Relaxed surfaces of Si2Te3 (P-3)

Miller indices refer to the conventional cell with roughly a = 15.0 Å, c = 7.7 Å. A slab's termination, or an adsorbate's site, needn't be the most stable one. Unless it was free, the lattice is the bulk crystal's, which may come from another functional.

A (0001) slab (32 Si and 48 Te atoms), relaxed in r2SCAN:
80
Lattice="15.2392 0 0 -7.6196 13.1975 0 0 0 26.3169" pbc="T T F"
Te 9.096 2.499 7.055
Te 5.236 4.071 7.055
Te 8.527 6.628 7.055
Te 4.925 0.059 7.551
Te 12.725 4.236 7.551
Te 5.208 8.903 7.551
Te 1.066 2.373 7.734
Te -6.098 11.088 7.734
Te 5.032 12.934 7.734
Si 7.62 4.399 7.76
Te 1.132 6.669 7.929
Te -2.41 8.883 7.929
Te 1.278 10.843 7.929
Si 0 8.798 8.64
Si 4.849 2.265 8.775
Si 10.853 3.067 8.775
Si 7.157 7.866 8.775
Si -0.712 3.492 9.138
Si 4.951 10.835 9.138
Si -4.239 12.068 9.138
Si 11.839 1.143 9.653
Si 2.69 2.373 9.653
Si 8.33 9.681 9.653
Si 0.453 5.33 9.969
Si -3.23 10.14 9.969
Si 2.777 10.925 9.969
Si 7.62 4.399 10.074
Te 6.384 2.331 10.786
Te 10.029 4.363 10.786
Te 6.446 6.503 10.786
Si 0 8.798 10.954
Te 2.629 0.282 11.079
Te 13.681 2.136 11.079
Te 6.549 10.78 11.079
Te 2.417 4.332 11.211
Te -5.077 8.938 11.211
Te 2.66 13.125 11.211
Te -0.955 6.585 11.649
Te 2.395 9.078 11.649
Te -1.44 10.732 11.649
Te 9.059 2.465 14.668
Te 5.225 4.119 14.668
Te 8.575 6.613 14.668
Te 4.96 0.073 15.106
Te 12.696 4.259 15.106
Te 5.202 8.866 15.106
Te 1.07 2.417 15.238
Te -6.061 11.062 15.238
Te 4.991 12.916 15.238
Si 7.62 4.399 15.363
Te 1.173 6.694 15.531
Te -2.409 8.834 15.531
Te 1.236 10.867 15.531
Si 0 8.798 16.243
Si 4.843 2.273 16.348
Si 10.849 3.058 16.348
Si 7.166 7.867 16.348
Si -0.71 3.516 16.664
Si 4.93 10.824 16.664
Si -4.219 12.054 16.664
Si 11.859 1.13 17.179
Si 2.669 2.363 17.179
Si 8.332 9.705 17.179
Si 0.463 5.332 17.542
Si -3.234 10.131 17.542
Si 2.771 10.933 17.542
Si 7.62 4.399 17.676
Te 6.342 2.354 18.388
Te 10.029 4.315 18.388
Te 6.488 6.528 18.388
Te 2.588 0.263 18.583
Te 13.717 2.11 18.583
Si 0 8.798 18.557
Te 6.553 10.825 18.583
Te 2.412 4.295 18.766
Te -5.106 8.961 18.766
Te 2.694 13.139 18.766
Te -0.908 6.57 19.262
Te 2.384 9.126 19.262
Te -1.476 10.699 19.262
